Relaxed structures: F-43m ZnS(110) on R-3 SbI3(01-12)

6 cells of ZnS(110) on 2 of SbI3(01-12), with [1-10] along [2-1-10]; the film is strained by +1.0% and −2.1% in the plane and +0.2% along its normal. The learned potential PET-MAD placed the film on the substrate, for up to three pairs of terminations. DFT then relaxed up to 6 Å on each side of the interface, with the rest of the substrate held and the rest of the film rigid, and the same atoms of each slab alone.

The interface (48 I, 60 S, 16 Sb and 60 Zn atoms), relaxed in r2SCAN+rVV10:
184
Lattice="7.4315 0 0 0 16.2733 0 0 0 53.76" pbc="T T F"
I 2.566 1.268 6.974
I 2.566 9.405 6.974
I 1.199 5.223 7.052
I 1.199 13.36 7.052
Sb 0.169 7.597 7.995
Sb 0.169 15.734 7.995
I 6.172 2.467 8.804
I 5.007 6.396 8.839
I 6.172 10.604 8.804
I 5.007 14.532 8.839
Sb 3.89 1.032 9.624
Sb 3.89 9.168 9.624
I 2.508 3.516 10.609
I 1.173 7.474 10.596
I 2.508 11.653 10.609
I 1.173 15.611 10.596
I 4.919 0.529 12.49
I 6.195 4.684 12.459
I 4.919 8.666 12.49
I 6.195 12.82 12.459
Sb 3.716 3.129 13.375
Sb 3.716 11.266 13.375
I 2.44 5.783 14.23
I 2.44 13.919 14.23
I 1.276 1.659 14.31
I 1.276 9.795 14.31
Sb 0 4.312 15.165
Sb 0 12.449 15.165
I 6.228 6.912 16.05
I 6.228 15.049 16.05
I 4.952 2.758 16.081
I 4.952 10.894 16.081
I 2.479 8.077 17.927
I 2.479 16.214 17.927
I 1.203 3.923 17.958
I 1.203 12.059 17.958
Sb 0 6.523 18.843
Sb 0 14.66 18.843
I 6.156 1.04 19.698
I 6.156 9.176 19.698
I 4.992 5.052 19.778
I 4.992 13.189 19.778
Sb 3.716 7.706 20.634
Sb 3.716 15.842 20.634
I 2.512 2.169 21.518
I 1.237 6.151 21.549
I 2.512 10.306 21.518
I 1.237 14.288 21.549
I 4.984 15.516 23.267
I 4.883 7.267 23.438
I 6.455 11.27 23.44
I 6.402 3.357 23.656
Sb 3.661 1.748 24.307
Sb 3.592 9.854 24.331
I 2.561 12.639 25.024
I 1.425 0.196 25.235
I 2.47 4.32 25.531
I 1.406 8.442 25.46
Sb 7.405 11.497 26.088
Sb 7.362 2.843 26.315
I 6.22 13.968 26.338
I 5.055 0.986 26.792
I 4.989 9.953 27.075
I 5.971 5.15 27.354
S 0.033 2.339 29.412
S 0.065 7.751 29.422
S 3.789 13.099 29.381
S 3.715 2.405 29.527
S 3.745 7.622 29.46
S 0.127 13.047 29.48
Zn 5.595 3.667 29.689
Zn 5.591 8.852 29.857
Zn 5.668 14.192 29.903
Zn 1.859 3.491 30.035
Zn 1.935 8.806 30.003
Zn 1.965 14.223 29.997
Zn 0.041 1.025 31.345
Zn 3.788 1.084 31.383
Zn 0.011 6.536 31.378
Zn 3.775 6.451 31.426
Zn 0.075 11.842 31.436
Zn 3.797 11.906 31.363
S 5.624 15.915 31.404
S 1.864 5.145 31.542
S 5.638 5.098 31.483
S 1.954 10.504 31.494
S 5.627 10.493 31.451
S 1.925 15.947 31.452
S 0.052 2.335 33.308
S 0.056 13.213 33.341
S 3.776 13.214 33.326
S 3.776 2.36 33.352
Zn 1.905 3.73 33.391
Zn 5.638 3.742 33.364
S 0.051 7.805 33.353
S 3.777 7.785 33.355
Zn 1.923 9.157 33.393
Zn 5.624 9.176 33.372
Zn 1.917 14.599 33.372
Zn 5.63 14.607 33.358
Zn 0.058 1.043 35.256
Zn 3.773 1.043 35.256
S 1.915 5.089 35.255
S 5.631 5.089 35.255
Zn 0.058 6.467 35.256
Zn 3.773 6.467 35.256
S 1.915 10.514 35.255
S 5.631 10.514 35.255
Zn 0.058 11.892 35.256
Zn 3.773 11.892 35.256
S 1.915 15.938 35.255
S 5.631 15.938 35.255
S 0.057 2.377 37.158
S 3.773 2.377 37.158
Zn 1.915 3.755 37.159
Zn 5.631 3.755 37.159
S 0.057 7.802 37.158
S 3.773 7.802 37.158
Zn 1.915 9.18 37.159
Zn 5.631 9.18 37.159
S 0.057 13.226 37.158
S 3.773 13.226 37.158
Zn 1.915 14.604 37.159
Zn 5.631 14.604 37.159
Zn 0.058 1.043 39.062
Zn 3.773 1.043 39.062
S 1.915 5.089 39.061
S 5.631 5.089 39.061
Zn 0.058 6.467 39.062
Zn 3.773 6.467 39.062
S 1.915 10.514 39.061
S 5.631 10.514 39.061
Zn 0.058 11.892 39.062
Zn 3.773 11.892 39.062
S 1.915 15.938 39.061
S 5.631 15.938 39.061
S 0.057 2.377 40.964
S 3.773 2.377 40.964
Zn 1.915 3.755 40.964
Zn 5.631 3.755 40.964
S 0.057 7.802 40.964
S 3.773 7.802 40.964
Zn 1.915 9.18 40.964
Zn 5.631 9.18 40.964
S 0.057 13.226 40.964
S 3.773 13.226 40.964
Zn 1.915 14.604 40.964
Zn 5.631 14.604 40.964
Zn 0.057 1.033 42.836
Zn 3.773 1.033 42.836
Zn 0.057 6.458 42.836
Zn 3.773 6.458 42.836
Zn 0.057 11.882 42.836
Zn 3.773 11.882 42.836
S 1.915 5.071 42.887
S 5.63 5.071 42.887
S 1.915 10.496 42.887
S 5.63 10.496 42.887
S 1.915 15.92 42.887
S 5.63 15.92 42.887
S 0.056 2.38 44.741
S 3.771 2.38 44.741
S 0.056 7.804 44.741
S 3.771 7.804 44.741
S 0.056 13.229 44.741
S 3.771 13.229 44.741
Zn 1.915 3.764 44.852
Zn 5.63 3.764 44.852
Zn 1.915 9.188 44.852
Zn 5.63 9.188 44.852
Zn 1.915 14.612 44.852
Zn 5.63 14.612 44.852
Zn 0.051 0.665 46.216
Zn 3.767 0.665 46.216
Zn 0.051 6.089 46.216
Zn 3.767 6.089 46.216
Zn 0.051 11.513 46.216
Zn 3.767 11.513 46.216
S 1.911 4.996 46.797
S 5.626 4.996 46.797
S 1.911 10.42 46.797
S 5.626 10.42 46.797
S 1.911 15.845 46.797
S 5.626 15.845 46.797

The strained slab of F-43m ZnS(110) alone (60 S and 60 Zn atoms), relaxed in r2SCAN+rVV10:
120
Lattice="7.4315 0 0 0 16.2733 0 0 0 30.72" pbc="T T F"
S 0.054 2.283 6.671
S 3.77 2.283 6.672
S 0.053 7.707 6.672
S 3.77 7.707 6.671
S 0.054 13.132 6.672
S 3.77 13.132 6.672
Zn 1.911 3.374 7.252
Zn 5.627 3.374 7.253
Zn 1.911 8.798 7.253
Zn 5.626 8.799 7.253
Zn 1.911 14.223 7.253
Zn 5.627 14.223 7.253
Zn 0.059 1.05 8.618
Zn 3.775 1.05 8.618
Zn 0.058 6.474 8.617
Zn 3.774 6.475 8.618
Zn 0.059 11.899 8.618
Zn 3.775 11.899 8.618
S 1.915 5.09 8.73
S 5.631 5.09 8.73
S 1.916 10.515 8.73
S 5.631 10.514 8.731
S 1.915 15.939 8.731
S 5.631 15.939 8.73
S 0.058 2.357 10.587
S 3.774 2.357 10.586
Zn 1.917 3.742 10.634
Zn 5.633 3.742 10.634
S 0.058 7.781 10.586
S 3.774 7.781 10.586
Zn 1.917 9.167 10.633
Zn 5.632 9.167 10.634
S 0.059 13.206 10.586
S 3.774 13.206 10.587
Zn 1.917 14.591 10.634
Zn 5.633 14.591 10.634
Zn 0.06 1.044 12.507
Zn 3.776 1.044 12.507
S 1.917 5.091 12.507
S 5.633 5.091 12.507
Zn 0.06 6.469 12.507
Zn 3.776 6.469 12.507
S 1.917 10.515 12.507
S 5.633 10.515 12.507
Zn 0.06 11.893 12.507
Zn 3.776 11.893 12.507
S 1.917 15.939 12.507
S 5.633 15.939 12.507
S 0.059 2.378 14.41
S 3.775 2.378 14.41
Zn 1.918 3.756 14.41
Zn 5.633 3.756 14.41
S 0.059 7.803 14.41
S 3.775 7.803 14.41
Zn 1.918 9.181 14.41
Zn 5.633 9.181 14.41
S 0.059 13.227 14.41
S 3.775 13.227 14.41
Zn 1.918 14.605 14.41
Zn 5.633 14.605 14.41
Zn 0.06 1.044 16.313
Zn 3.776 1.044 16.313
S 1.917 5.091 16.313
S 5.633 5.091 16.313
Zn 0.06 6.469 16.313
Zn 3.776 6.469 16.313
S 1.917 10.515 16.313
S 5.633 10.515 16.313
Zn 0.06 11.893 16.313
Zn 3.776 11.893 16.313
S 1.917 15.939 16.313
S 5.633 15.939 16.313
S 0.059 2.378 18.215
S 3.775 2.378 18.215
Zn 1.918 3.756 18.216
Zn 5.633 3.756 18.216
S 0.059 7.803 18.215
S 3.775 7.803 18.215
Zn 1.918 9.181 18.216
Zn 5.633 9.181 18.216
S 0.059 13.227 18.215
S 3.775 13.227 18.215
Zn 1.918 14.605 18.216
Zn 5.633 14.605 18.216
Zn 0.059 1.034 20.087
Zn 3.775 1.034 20.087
S 1.917 5.072 20.138
S 5.632 5.072 20.138
Zn 0.059 6.459 20.087
Zn 3.775 6.459 20.087
S 1.917 10.497 20.138
S 5.632 10.497 20.138
Zn 0.059 11.883 20.087
Zn 3.775 11.883 20.087
S 1.917 15.921 20.138
S 5.632 15.921 20.138
S 0.058 2.381 21.993
S 3.773 2.381 21.993
S 0.058 7.805 21.993
S 3.773 7.805 21.993
S 0.058 13.23 21.993
S 3.773 13.23 21.993
Zn 1.917 3.765 22.103
Zn 5.633 3.765 22.103
Zn 1.917 9.189 22.103
Zn 5.633 9.189 22.103
Zn 1.917 14.614 22.103
Zn 5.633 14.614 22.103
Zn 0.054 0.666 23.467
Zn 3.769 0.666 23.467
Zn 0.054 6.09 23.467
Zn 3.769 6.09 23.467
Zn 0.054 11.515 23.467
Zn 3.769 11.515 23.467
S 1.913 4.997 24.049
S 5.628 4.997 24.049
S 1.913 10.422 24.049
S 5.628 10.422 24.049
S 1.913 15.846 24.049
S 5.628 15.846 24.049
